Relaxed point defects in YHf3N4 (P63/mmc)

Each is one defect in a periodic cell, named by the atoms that it adds and removes. Nearby atoms may have rearranged, and its site needn't be the most stable one. Unless it was free, the lattice is the bulk crystal's, which may come from another functional.

W in place of one Hf atom (Hf41N56WY14), relaxed in r2SCAN:
112
Lattice="6.4849 5.6161 0 1.6212 -8.4242 0 -14.5911 -8.4242 -21.4892" pbc="T T T"
Hf -11.359 -14.081 -21.487
Hf -13.001 -11.207 -21.486
Hf -9.69 -11.221 -21.487
N -11.349 -12.168 -20.214
N -8.145 -12.194 -20.183
N -12.926 -9.379 -20.186
N -9.735 -9.36 -20.209
N -6.488 -9.316 -20.183
N -8.103 -6.562 -20.21
N -11.345 -6.546 -20.209
Hf -9.743 -13.123 -18.852
Hf -8.082 -10.311 -18.921
Hf -4.886 -10.31 -18.917
Hf -9.727 -7.489 -18.889
Hf -6.491 -7.466 -18.853
Hf -8.106 -4.654 -18.921
Hf -11.327 -10.303 -18.848
N -9.716 -11.231 -17.7
N -6.483 -11.232 -17.699
N -11.355 -8.424 -17.698
N -8.101 -8.434 -17.698
N -4.863 -8.434 -17.697
N -9.719 -5.61 -17.697
N -6.489 -5.61 -17.698
Y -8.104 -12.17 -16.133
Y -9.722 -9.359 -16.122
Y -6.484 -9.36 -16.133
Y -3.239 -9.365 -16.123
Y -8.107 -6.553 -16.123
Y -4.861 -6.554 -16.117
Y -6.48 -3.746 -16.132
N -6.482 -11.233 -14.554
N -8.104 -8.426 -14.556
N -4.86 -8.428 -14.551
N -9.724 -5.616 -14.554
N -6.485 -5.616 -14.553
N -3.239 -5.616 -14.552
N -4.863 -2.808 -14.555
Hf -8.103 -10.296 -13.369
Hf -4.864 -10.297 -13.368
Hf -6.485 -7.489 -13.37
Hf -3.237 -7.488 -13.371
Hf -8.104 -4.679 -13.367
Hf -4.862 -4.679 -13.372
Hf -3.241 -1.873 -13.368
N -6.485 -9.361 -12.04
N -3.242 -9.359 -12.041
N -4.862 -6.553 -12.043
N -1.621 -6.553 -12.041
N -6.484 -3.744 -12.042
N -3.242 -3.743 -12.041
N -1.62 -0.936 -12.041
Hf -4.863 -8.423 -10.745
Hf -1.618 -8.424 -10.745
Hf -6.484 -5.615 -10.746
Hf -3.242 -5.616 -10.745
Hf -0.001 -5.617 -10.743
Hf -4.867 -2.808 -10.744
Hf -1.622 -2.809 -10.744
N -4.865 -10.296 -9.448
N -3.242 -7.489 -9.449
N -0.001 -7.488 -9.447
N -4.864 -4.679 -9.448
N -1.623 -4.679 -9.447
N -3.243 -1.873 -9.448
N 0 -1.871 -9.449
Hf -3.244 -9.36 -8.121
Hf -1.623 -6.553 -8.118
Hf 1.619 -6.553 -8.122
Hf -3.247 -3.744 -8.118
Hf 0 -3.744 -8.119
Hf -1.621 -0.936 -8.122
Hf 1.618 -0.936 -8.12
N -1.622 -8.424 -6.935
N -3.246 -5.617 -6.938
N 0 -5.616 -6.937
N 3.239 -5.616 -6.935
N -1.625 -2.804 -6.938
N 1.619 -2.806 -6.933
N -0.003 0.001 -6.935
Y -0.004 -7.486 -5.357
Y -1.624 -4.678 -5.372
Y 1.622 -4.68 -5.366
Y -3.246 -1.867 -5.367
Y -0.001 -1.872 -5.356
Y 3.237 -1.873 -5.368
Y 1.619 0.938 -5.356
N 0.004 -5.622 -3.791
N 3.234 -5.622 -3.792
N -1.622 -2.798 -3.792
N 1.616 -2.799 -3.792
N 4.87 -2.808 -3.791
N -0.002 0 -3.79
N 3.231 -0.002 -3.79
Hf 1.621 -6.578 -2.568
Hf 0.006 -3.766 -2.636
Hf 3.242 -3.744 -2.6
Hf -1.599 -0.922 -2.572
Hf 1.597 -0.921 -2.569
Hf 4.842 -0.929 -2.641
Hf 3.258 1.891 -2.638
N 1.619 -4.671 -1.28
N 4.86 -4.686 -1.28
N 0.003 -1.916 -1.306
N 3.251 -1.872 -1.28
N 6.441 -1.853 -1.303
N 4.864 0.935 -1.275
N 1.66 0.962 -1.306
W 0 0 0
Hf 3.205 -0.011 -0.002
Hf 6.516 -0.025 -0.003
Hf 4.874 2.848 -0.002

W in place of one N atom (Hf42N55WY14), relaxed in r2SCAN:
112
Lattice="6.4849 5.6161 0 1.6212 -8.4242 0 -14.5911 -8.4242 -21.4892" pbc="T T T"
Hf -6.482 -11.229 -21.47
N -11.347 -12.167 -20.249
N -8.109 -12.167 -20.225
N -12.963 -9.364 -20.225
N -9.706 -9.372 -20.232
N -6.482 -9.352 -20.224
N -11.364 -6.562 -20.233
N -8.104 -6.529 -20.234
Hf -9.745 -13.116 -18.952
Hf -11.325 -10.305 -18.952
Hf -6.483 -7.464 -18.954
Hf -4.883 -10.314 -18.852
Hf -9.724 -7.485 -18.924
Hf -8.075 -10.306 -18.849
Hf -8.109 -4.65 -18.849
N -9.802 -11.248 -17.738
N -11.24 -8.459 -17.732
N -8.129 -8.314 -17.731
N -4.835 -8.345 -17.739
N -9.806 -5.691 -17.729
N -6.427 -5.675 -17.74
W -6.478 -11.227 -16.765
Y -8.465 -12.384 -16.126
Y -9.608 -9.386 -16.133
Y -3.326 -9.447 -16.134
Y -6.492 -8.931 -16.129
Y -4.859 -6.553 -16.092
Y -8.141 -6.436 -16.132
Y -6.111 -3.953 -16.126
N -6.482 -11.234 -14.527
N -8.127 -8.39 -14.518
N -4.851 -8.418 -14.502
N -9.741 -5.652 -14.518
N -6.481 -5.628 -14.502
N -3.25 -5.608 -14.505
N -4.821 -2.803 -14.519
Hf -8.093 -10.3 -13.359
Hf -4.87 -10.303 -13.362
Hf -8.106 -4.67 -13.359
Hf -6.487 -7.468 -13.308
Hf -3.254 -7.501 -13.311
Hf -4.842 -4.685 -13.309
Hf -3.239 -1.87 -13.333
N -6.48 -9.37 -12.027
N -3.249 -9.365 -12.023
N -4.86 -6.552 -12.011
N -1.609 -6.544 -12.027
N -6.493 -3.737 -12.027
N -3.232 -3.746 -12.022
N -1.621 -0.928 -12.022
Hf -4.865 -8.422 -10.734
Hf -1.615 -8.425 -10.735
Hf -6.48 -5.611 -10.737
Hf -3.241 -5.617 -10.736
Hf 0.002 -5.616 -10.74
Hf -4.859 -2.802 -10.734
Hf -1.623 -2.81 -10.736
N -4.864 -10.294 -9.443
N -3.238 -7.489 -9.439
N 0.002 -7.486 -9.441
N -4.863 -4.679 -9.439
N -1.618 -4.679 -9.441
N -3.24 -1.87 -9.44
N 0.001 -1.873 -9.441
Hf -3.241 -9.361 -8.122
Hf 1.621 -6.552 -8.119
Hf -4.863 -6.55 -8.118
Hf -1.621 -6.55 -8.119
Hf -3.24 -3.742 -8.123
Hf 0.005 -3.744 -8.118
Hf -1.621 -0.935 -8.123
N -1.621 -8.422 -6.944
N -3.241 -5.614 -6.942
N 0.001 -5.614 -6.943
N 3.245 -5.615 -6.943
N -1.619 -2.806 -6.942
N 1.623 -2.805 -6.942
N 0.001 -0.001 -6.94
Y 0.003 -7.485 -5.383
Y -1.621 -4.68 -5.383
Y 1.623 -4.677 -5.384
Y -3.242 -1.872 -5.383
Y 0.001 -1.871 -5.383
Y 3.248 -1.872 -5.384
Y 1.622 0.94 -5.384
N 0.003 -5.616 -3.819
N 3.243 -5.615 -3.82
N -1.618 -2.804 -3.821
N 1.621 -2.805 -3.82
N 4.866 -2.806 -3.82
N 0.002 0.001 -3.816
N 3.24 0 -3.82
Hf 1.627 -6.55 -2.636
Hf -0.003 -3.746 -2.637
Hf 3.244 -3.742 -2.645
Hf -1.621 -0.931 -2.636
Hf 1.623 -0.937 -2.636
Hf 4.866 -0.93 -2.635
Hf 3.25 1.872 -2.635
N 1.623 -4.68 -1.324
N 4.868 -4.679 -1.324
N 0.006 -1.861 -1.321
N 3.245 -1.869 -1.323
N 6.496 -1.879 -1.322
N 1.611 0.934 -1.322
N 4.867 0.94 -1.328
Hf 3.247 -5.618 -0.033
Hf 1.621 -2.808 -0.03
Hf 4.867 -2.806 -0.033
Hf 3.237 0.022 -0.037
Hf 6.474 -0.015 -0.038
Hf 4.886 2.807 -0.035

Pt in place of one Y atom (Hf42N56PtY13), relaxed in r2SCAN:
112
Lattice="6.4849 5.6161 0 1.6212 -8.4242 0 -14.5911 -8.4242 -21.4892" pbc="T T T"
Hf -8.117 -8.412 -21.487
Hf -8.113 -2.82 -21.484
N -11.364 -12.163 -20.191
N -8.107 -12.145 -20.19
N -12.958 -9.353 -20.193
N -9.726 -9.376 -20.189
N -6.485 -9.358 -20.201
N -11.369 -6.567 -20.192
N -8.083 -6.562 -20.191
Hf -9.682 -13.074 -18.901
Hf -11.347 -10.295 -18.865
Hf -8.105 -10.29 -18.874
Hf -4.871 -10.301 -18.871
Hf -9.773 -7.463 -18.903
Hf -6.477 -7.498 -18.869
Hf -8.104 -4.733 -18.9
N -6.476 -11.39 -17.731
N -9.71 -11.223 -17.673
N -11.362 -8.416 -17.673
N -8.243 -8.349 -17.733
N -4.729 -8.343 -17.736
N -9.725 -5.617 -17.673
N -6.482 -5.637 -17.674
Pt -6.482 -9.368 -16.838
Y -8.052 -12.118 -16.096
Y -9.664 -9.346 -16.098
Y -3.312 -9.341 -16.097
Y -8.086 -6.624 -16.096
Y -4.878 -6.612 -16.099
Y -6.526 -3.702 -16.096
N -9.724 -5.618 -14.557
N -6.48 -5.636 -14.553
N -3.225 -5.605 -14.553
N -4.878 -2.801 -14.553
N -6.477 -11.298 -14.452
N -8.163 -8.395 -14.453
N -4.808 -8.39 -14.452
Hf -8.07 -10.276 -13.363
Hf -4.897 -10.278 -13.361
Hf -6.481 -7.528 -13.364
Hf -4.861 -4.679 -13.359
Hf -3.206 -7.464 -13.33
Hf -8.103 -4.72 -13.326
Hf -3.277 -1.852 -13.325
N -6.485 -9.359 -12.021
N -3.252 -9.359 -12.015
N -4.861 -6.543 -12.023
N -1.617 -6.543 -12.016
N -6.477 -3.751 -12.024
N -3.251 -3.749 -12.023
N -1.614 -0.945 -12.016
Hf -4.854 -8.425 -10.74
Hf -1.62 -8.425 -10.725
Hf -6.481 -5.619 -10.728
Hf -3.241 -5.61 -10.728
Hf -0.003 -5.624 -10.74
Hf -4.869 -2.809 -10.726
Hf -1.627 -2.802 -10.741
N -4.868 -10.293 -9.437
N -3.245 -7.485 -9.435
N 0.001 -7.49 -9.434
N -4.864 -4.682 -9.442
N -1.618 -4.679 -9.437
N -3.244 -1.875 -9.434
N -0.001 -1.875 -9.439
Hf -3.244 -9.359 -8.112
Hf -1.621 -6.553 -8.112
Hf 1.619 -6.553 -8.113
Hf -3.245 -3.745 -8.112
Hf -0.001 -3.743 -8.112
Hf -1.625 -0.937 -8.112
Hf 1.619 -0.935 -8.111
N -1.622 -8.424 -6.931
N -3.244 -5.615 -6.932
N -0.002 -5.615 -6.933
N 3.24 -5.614 -6.932
N -1.623 -2.807 -6.934
N 1.618 -2.809 -6.933
N -0.004 -0.001 -6.932
Y -0.004 -7.486 -5.371
Y -1.623 -4.679 -5.367
Y 1.619 -4.679 -5.37
Y -3.247 -1.871 -5.368
Y 0 -1.872 -5.367
Y 3.239 -1.87 -5.374
Y 1.618 0.935 -5.372
N -0.001 -5.615 -3.801
N 3.24 -5.618 -3.801
N -1.623 -2.806 -3.806
N 1.617 -2.808 -3.803
N 4.864 -2.809 -3.803
N -0.005 0.002 -3.8
N 3.241 0.002 -3.803
Hf 1.619 -6.551 -2.628
Hf -0.008 -3.742 -2.612
Hf 3.24 -3.739 -2.616
Hf -1.621 -0.941 -2.61
Hf 1.623 -0.934 -2.617
Hf 4.862 -0.938 -2.615
Hf 3.247 1.878 -2.611
N 1.623 -4.689 -1.297
N 4.858 -4.674 -1.311
N 0.007 -1.87 -1.31
N 3.241 -1.871 -1.298
N 6.494 -1.866 -1.299
N 1.612 0.939 -1.298
N 4.861 0.932 -1.311
Hf 3.258 -5.617 0.002
Hf 1.617 -2.802 -0.018
Hf 4.862 -2.815 -0.02
Hf 3.252 0.001 -0.018
Hf 4.863 2.809 -0.017

Pt in place of one Hf atom (Hf41N56PtY14), relaxed in r2SCAN:
112
Lattice="6.4849 5.6161 0 1.6212 -8.4242 0 -14.5911 -8.4242 -21.4892" pbc="T T T"
Pt -6.066 -10.984 -20.853
N -8.262 -12.263 -20.179
N -11.347 -12.182 -20.218
N -12.789 -9.57 -20.178
N -9.727 -9.363 -20.214
N -6.599 -9.103 -20.175
N -11.342 -6.543 -20.195
N -8.11 -6.537 -20.213
Hf -8.066 -10.315 -18.897
Hf -9.713 -7.479 -18.892
Hf -8.112 -4.63 -18.895
Hf -9.735 -13.124 -18.822
Hf -11.302 -10.319 -18.83
Hf -6.497 -7.44 -18.83
Hf -4.792 -10.264 -18.743
N -9.69 -11.232 -17.684
N -11.324 -8.432 -17.666
N -8.102 -8.424 -17.684
N -4.881 -8.419 -17.654
N -9.696 -5.601 -17.687
N -6.485 -5.591 -17.677
N -6.465 -11.221 -17.644
Y -8.095 -12.165 -16.11
Y -9.71 -9.354 -16.104
Y -6.489 -9.358 -16.107
Y -3.219 -9.353 -16.083
Y -4.853 -6.552 -16.092
Y -8.101 -6.545 -16.103
Y -6.474 -3.745 -16.104
N -6.477 -11.23 -14.531
N -8.101 -8.42 -14.541
N -4.857 -8.423 -14.535
N -9.717 -5.613 -14.54
N -6.48 -5.615 -14.537
N -3.235 -5.612 -14.541
N -4.857 -2.805 -14.538
Hf -4.859 -10.292 -13.361
Hf -6.483 -7.489 -13.359
Hf -3.231 -7.482 -13.36
Hf -8.103 -4.68 -13.353
Hf -4.858 -4.675 -13.365
Hf -1.617 -4.68 -13.355
Hf -3.235 -1.873 -13.354
N -6.48 -9.362 -12.036
N -3.243 -9.359 -12.037
N -4.862 -6.55 -12.038
N -1.621 -6.553 -12.036
N -6.48 -3.744 -12.037
N -3.241 -3.743 -12.037
N -1.616 -0.935 -12.037
Hf -4.864 -8.424 -10.742
Hf -1.618 -8.425 -10.746
Hf -6.484 -5.617 -10.741
Hf -3.241 -5.614 -10.745
Hf -0.003 -5.618 -10.745
Hf -4.863 -2.808 -10.743
Hf -1.62 -2.807 -10.744
N -4.865 -10.297 -9.455
N -3.243 -7.489 -9.454
N -0.002 -7.487 -9.453
N -4.865 -4.682 -9.455
N -1.623 -4.681 -9.451
N -3.245 -1.875 -9.452
N -0.003 -1.874 -9.453
Hf -3.246 -9.362 -8.132
Hf -4.871 -6.552 -8.136
Hf -1.624 -6.559 -8.132
Hf 1.617 -6.556 -8.138
Hf -3.251 -3.747 -8.134
Hf -0.003 -3.745 -8.135
Hf -1.623 -0.941 -8.138
N -3.249 -5.62 -6.954
N -0.005 -5.623 -6.952
N 3.236 -5.619 -6.95
N -1.627 -2.809 -6.952
N -0.007 -0.003 -6.952
N -1.628 -8.427 -6.949
N 1.615 -2.811 -6.949
Y -0.011 -7.5 -5.376
Y -1.63 -4.685 -5.397
Y 1.612 -4.689 -5.39
Y -3.25 -1.87 -5.388
Y -0.005 -1.876 -5.375
Y 3.225 -1.877 -5.39
Y 1.608 0.935 -5.377
N -0.009 -5.652 -3.841
N 3.23 -5.619 -3.825
N -1.616 -2.793 -3.843
N 1.612 -2.814 -3.822
N 4.85 -2.815 -3.822
N -0.015 -0.007 -3.822
N 3.205 0.005 -3.84
Hf -0.012 -3.783 -2.691
Hf 4.818 -0.936 -2.692
Hf 3.264 1.889 -2.685
Hf 1.606 -6.588 -2.594
Hf 3.23 -3.752 -2.64
Hf -1.603 -0.929 -2.586
Hf 1.578 -0.924 -2.597
N -0.015 -1.982 -1.374
N 6.371 -1.842 -1.372
N 1.709 0.991 -1.435
N 1.615 -4.686 -1.302
N 4.834 -4.695 -1.294
N 3.238 -1.875 -1.299
N 4.839 0.926 -1.302
Hf 6.466 -0.036 -0.061
Hf 3.241 -5.665 -0.003
Hf 1.562 -2.812 -0.046
Hf 4.905 -2.803 -0.013
Hf 3.193 0.002 -0.027
Hf 4.874 2.862 -0.017

Pt in place of one N atom (Hf42N55PtY14), relaxed in r2SCAN:
112
Lattice="6.4849 5.6161 0 1.6212 -8.4242 0 -14.5911 -8.4242 -21.4892" pbc="T T T"
N -8.127 -12.197 -20.187
N -11.323 -12.128 -20.19
N -12.946 -9.404 -20.195
N -9.77 -9.355 -20.19
Pt -6.481 -9.359 -20.23
N -11.306 -6.56 -20.187
N -8.117 -6.51 -20.189
Hf -9.744 -13.132 -18.866
Hf -11.346 -10.294 -18.878
Hf -9.691 -7.491 -18.863
Hf -8.122 -4.646 -18.862
Hf -8.219 -10.366 -18.728
Hf -6.487 -7.352 -18.727
Hf -6.361 -1.93 -18.725
N -9.722 -5.614 -17.656
N -9.767 -11.268 -17.612
N -6.482 -11.261 -17.616
N -11.292 -8.443 -17.611
N -8.127 -8.404 -17.613
N -4.834 -8.41 -17.611
N -6.491 -5.557 -17.613
Y -8.1 -12.175 -16.066
Y -9.724 -9.357 -16.065
Y -6.484 -9.357 -16.105
Y -3.228 -9.352 -16.065
Y -4.858 -6.553 -16.063
Y -8.114 -6.548 -16.067
Y -6.482 -3.745 -16.065
N -6.483 -11.233 -14.514
N -8.103 -8.419 -14.514
N -4.856 -8.422 -14.514
N -9.724 -5.615 -14.52
N -6.482 -5.612 -14.515
N -3.242 -5.617 -14.515
N -4.857 -2.806 -14.515
Hf -4.863 -10.292 -13.343
Hf -6.482 -7.49 -13.34
Hf -3.233 -7.486 -13.327
Hf -8.106 -4.682 -13.328
Hf -4.861 -4.677 -13.331
Hf -1.616 -4.676 -13.341
Hf -3.242 -1.867 -13.326
N -6.483 -9.359 -12.021
N -3.244 -9.362 -12.021
N -4.866 -6.549 -12.018
N -1.621 -6.546 -12.019
N -6.48 -3.74 -12.017
N -3.238 -3.746 -12.019
N -1.611 -0.935 -12.02
Hf -4.858 -8.424 -10.74
Hf -1.62 -8.425 -10.734
Hf -6.487 -5.615 -10.732
Hf -3.238 -5.616 -10.736
Hf 0.003 -5.617 -10.74
Hf -4.858 -2.802 -10.732
Hf -1.623 -2.804 -10.738
N -4.865 -10.294 -9.45
N -4.863 -4.68 -9.453
N -1.619 -4.679 -9.451
N 0.005 -1.873 -9.452
N -3.242 -7.486 -9.449
N 0.002 -7.485 -9.449
N -3.24 -1.872 -9.447
Hf -3.24 -9.36 -8.132
Hf -4.863 -6.55 -8.128
Hf -1.617 -6.553 -8.131
Hf 1.623 -6.552 -8.131
Hf -3.243 -3.74 -8.131
Hf -0.001 -3.743 -8.131
Hf -1.621 -0.938 -8.133
N -1.621 -8.421 -6.955
N -3.241 -5.617 -6.957
N -0.001 -5.616 -6.95
N -1.62 -2.808 -6.953
N 1.623 -2.807 -6.955
N 0.002 0.001 -6.952
N 3.243 -5.613 -6.95
Y 0.008 -7.49 -5.402
Y -1.621 -4.679 -5.405
Y 1.617 -4.683 -5.404
Y -3.241 -1.871 -5.404
Y 0.001 -1.873 -5.405
Y 3.241 -1.871 -5.399
Y 1.621 0.944 -5.4
N -1.621 -2.808 -3.86
N 1.627 -2.809 -3.855
N 4.863 -2.802 -3.856
N 3.241 -0.003 -3.855
N -0.004 -5.622 -3.843
N 3.238 -5.611 -3.843
N 0.006 0.001 -3.842
Hf 0.013 -3.735 -2.668
Hf 3.231 -3.742 -2.665
Hf 4.869 -0.951 -2.665
Hf -1.632 -0.928 -2.667
Hf 1.631 -0.924 -2.664
Hf 3.245 1.858 -2.667
Hf 1.624 -6.551 -2.616
N 1.624 -4.652 -1.364
N 4.922 -4.635 -1.368
N 0.012 -1.943 -1.367
N 6.464 -1.883 -1.365
N 1.646 0.924 -1.366
N 4.801 0.961 -1.366
N 3.244 -1.87 -1.313
Hf 3.398 -5.515 -0.126
Hf 0.011 -0.183 -0.125
Hf 6.324 0.082 -0.128
Hf 1.642 -2.858 -0.001
Hf 4.902 -2.77 0.002
Hf 3.199 0.017 -0.001
Hf 4.866 2.811 -0.001

Mn in place of one Y atom (Hf42MnN56Y13, net moment 3.8 μB), relaxed in r2SCAN:
112
Lattice="6.4849 5.6161 0 1.6212 -8.4242 0 -14.5911 -8.4242 -21.4892" pbc="T T T"
Hf -11.337 -14.04 -21.474
Hf -12.969 -11.23 -21.483
Hf -9.725 -11.233 -21.484
Hf -11.344 -8.423 -21.484
Hf -8.109 -8.416 -21.474
Hf -9.725 -5.615 -21.479
Hf -8.108 -2.814 -21.473
N -11.351 -12.168 -20.183
N -8.104 -12.16 -20.181
N -12.965 -9.356 -20.183
N -9.723 -9.364 -20.182
N -6.482 -9.359 -20.181
N -11.353 -6.557 -20.182
N -8.095 -6.555 -20.182
Hf -9.706 -13.094 -18.874
Hf -11.345 -10.295 -18.864
Hf -9.741 -7.478 -18.875
Hf -8.103 -4.7 -18.874
Hf -8.087 -10.287 -18.848
Hf -4.876 -10.287 -18.846
Hf -6.481 -7.507 -18.847
N -9.72 -11.23 -17.671
N -6.478 -11.235 -17.685
N -11.346 -8.424 -17.671
N -8.103 -8.424 -17.684
N -4.856 -8.421 -17.686
N -9.722 -5.616 -17.669
N -6.479 -5.619 -17.671
Y -8.077 -12.137 -16.117
Y -9.682 -9.358 -16.117
Mn -6.48 -9.364 -16.114
Y -3.276 -9.355 -16.116
Y -8.087 -6.588 -16.117
Y -4.876 -6.588 -16.117
Y -6.501 -3.712 -16.116
N -9.722 -5.617 -14.564
N -6.478 -5.619 -14.561
N -3.236 -5.613 -14.562
N -4.861 -2.807 -14.561
N -6.478 -11.234 -14.549
N -8.105 -8.423 -14.547
N -4.858 -8.422 -14.547
Hf -8.085 -10.286 -13.386
Hf -4.875 -10.285 -13.385
Hf -6.481 -7.505 -13.386
Hf -3.22 -7.476 -13.361
Hf -8.103 -4.697 -13.359
Hf -4.859 -4.678 -13.369
Hf -3.255 -1.86 -13.357
N -6.482 -9.357 -12.052
N -3.246 -9.362 -12.051
N -1.62 -6.543 -12.05
N -6.479 -3.739 -12.051
N -3.237 -3.747 -12.05
N -1.611 -0.938 -12.051
N -4.865 -6.551 -12.049
Hf -4.853 -8.425 -10.758
Hf -1.618 -8.423 -10.753
Hf -0.002 -5.621 -10.759
Hf -1.623 -2.8 -10.759
Hf -6.484 -5.612 -10.749
Hf -3.241 -5.615 -10.749
Hf -4.86 -2.807 -10.748
N -4.867 -10.294 -9.456
N -3.242 -7.486 -9.451
N 0.002 -7.487 -9.45
N -4.862 -4.68 -9.455
N -1.617 -4.675 -9.456
N -3.241 -1.872 -9.45
N 0.004 -1.874 -9.456
Hf -3.242 -9.358 -8.13
Hf -1.62 -6.552 -8.13
Hf 1.623 -6.551 -8.13
Hf -4.865 -6.549 -8.128
Hf -3.244 -3.745 -8.129
Hf 0 -3.743 -8.125
Hf -1.623 -0.935 -8.129
N -1.621 -8.422 -6.942
N -3.243 -5.614 -6.943
N -0.001 -5.613 -6.945
N 3.242 -5.613 -6.942
N -1.621 -2.805 -6.945
N 1.621 -2.807 -6.944
N -0.003 0.001 -6.942
Y -0.002 -7.484 -5.372
Y -1.622 -4.677 -5.37
Y 1.621 -4.679 -5.371
Y -3.244 -1.87 -5.371
Y 0.001 -1.87 -5.37
Y 3.241 -1.869 -5.373
Y 1.62 0.938 -5.371
N -0.001 -5.613 -3.798
N 3.242 -5.614 -3.798
N -1.622 -2.805 -3.8
N 1.619 -2.807 -3.8
N 4.864 -2.807 -3.8
N -0.002 0.002 -3.798
N 3.242 0.003 -3.8
Hf 1.622 -6.549 -2.618
Hf -0.001 -3.742 -2.613
Hf 3.242 -3.74 -2.613
Hf -1.62 -0.936 -2.612
Hf 1.624 -0.933 -2.614
Hf 4.864 -0.936 -2.613
Hf 3.245 1.876 -2.612
N 1.626 -4.684 -1.286
N 4.865 -4.677 -1.293
N 0.004 -1.87 -1.292
N 3.244 -1.871 -1.288
N 6.491 -1.866 -1.287
N 1.618 0.938 -1.286
N 4.866 0.937 -1.293

Mn in place of one Hf atom (Hf41MnN56Y14, net moment 4.7 μB), relaxed in r2SCAN:
112
Lattice="6.4849 5.6161 0 1.6212 -8.4242 0 -14.5911 -8.4242 -21.4892" pbc="T T T"
Hf -11.353 -14.06 -21.486
Hf -12.983 -11.215 -21.487
Hf -9.704 -11.226 -21.487
N -11.347 -12.167 -20.198
N -8.135 -12.186 -20.186
N -12.938 -9.375 -20.189
N -9.733 -9.358 -20.201
N -6.484 -9.326 -20.188
N -8.1 -6.56 -20.201
N -11.342 -6.545 -20.2
Hf -8.092 -10.305 -18.896
Hf -4.874 -10.302 -18.895
Hf -9.725 -7.488 -18.876
Hf -8.102 -4.666 -18.896
Hf -9.743 -13.12 -18.848
Hf -11.323 -10.305 -18.849
Hf -6.485 -7.464 -18.849
N -9.708 -11.239 -17.682
N -6.48 -11.232 -17.689
N -11.347 -8.425 -17.692
N -8.099 -8.426 -17.692
N -4.872 -8.434 -17.682
N -9.72 -5.613 -17.693
N -6.481 -5.601 -17.681
Y -8.1 -12.168 -16.127
Y -9.719 -9.358 -16.117
Y -6.48 -9.362 -16.126
Y -3.237 -9.363 -16.118
Y -8.103 -6.552 -16.118
Y -4.858 -6.552 -16.117
Y -6.48 -3.743 -16.126
N -8.1 -8.425 -14.552
N -9.722 -5.615 -14.551
N -4.86 -2.809 -14.552
N -6.48 -11.233 -14.549
N -4.858 -8.425 -14.549
N -6.481 -5.615 -14.549
N -3.237 -5.616 -14.549
Hf -8.1 -10.295 -13.362
Hf -4.86 -10.295 -13.362
Hf -6.482 -7.489 -13.363
Hf -3.236 -7.487 -13.363
Hf -8.102 -4.678 -13.362
Hf -4.86 -4.677 -13.363
Hf -3.239 -1.871 -13.364
N -6.481 -9.36 -12.039
N -3.239 -9.358 -12.04
N -4.861 -6.551 -12.041
N -1.619 -6.551 -12.039
N -6.482 -3.744 -12.04
N -3.239 -3.742 -12.04
N -1.618 -0.935 -12.04
Hf -4.861 -8.422 -10.744
Hf -1.617 -8.424 -10.744
Hf -6.481 -5.615 -10.743
Hf -3.24 -5.615 -10.744
Hf 0.001 -5.615 -10.745
Hf -4.863 -2.806 -10.744
Hf -1.619 -2.808 -10.744
N -4.862 -10.295 -9.448
N -3.24 -7.487 -9.448
N 0.002 -7.486 -9.448
N -4.861 -4.679 -9.448
N -1.619 -4.679 -9.447
N -3.241 -1.872 -9.448
N 0 -1.871 -9.448
Hf -3.241 -9.359 -8.124
Hf -4.865 -6.551 -8.126
Hf -1.621 -6.553 -8.124
Hf 1.622 -6.553 -8.126
Hf -3.244 -3.743 -8.125
Hf 0.002 -3.742 -8.124
Hf -1.62 -0.935 -8.125
N -1.62 -8.42 -6.936
N -3.243 -5.614 -6.939
N 0.001 -5.615 -6.939
N 3.242 -5.615 -6.937
N -1.622 -2.805 -6.939
N 1.62 -2.805 -6.936
N 0 0.003 -6.938
Y -0.001 -7.487 -5.362
Y -1.622 -4.677 -5.371
Y 1.623 -4.678 -5.37
Y -3.244 -1.867 -5.37
Y 0 -1.867 -5.362
Y 3.239 -1.871 -5.37
Y 1.62 0.938 -5.361
N 0.001 -5.629 -3.807
N 3.24 -5.616 -3.795
N -1.609 -2.796 -3.806
N 1.619 -2.803 -3.795
N 4.866 -2.804 -3.795
N -0.001 0.002 -3.798
N 3.226 0.009 -3.806
Hf 1.621 -6.564 -2.592
Hf 0.004 -3.766 -2.639
Hf 3.244 -3.742 -2.611
Hf -1.607 -0.928 -2.592
Hf 1.61 -0.925 -2.591
Hf 4.842 -0.925 -2.639
Hf 3.262 1.89 -2.639
N 1.62 -4.669 -1.286
N 4.861 -4.684 -1.287
N 0.004 -1.904 -1.301
N 3.253 -1.871 -1.287
N 6.457 -1.854 -1.299
N 4.866 0.937 -1.29
N 1.653 0.957 -1.301
Mn 0.002 0.002 0.002
Hf 3.223 -0.003 -0.001
Hf 6.502 -0.014 -0.001
Hf 4.872 2.831 -0.002
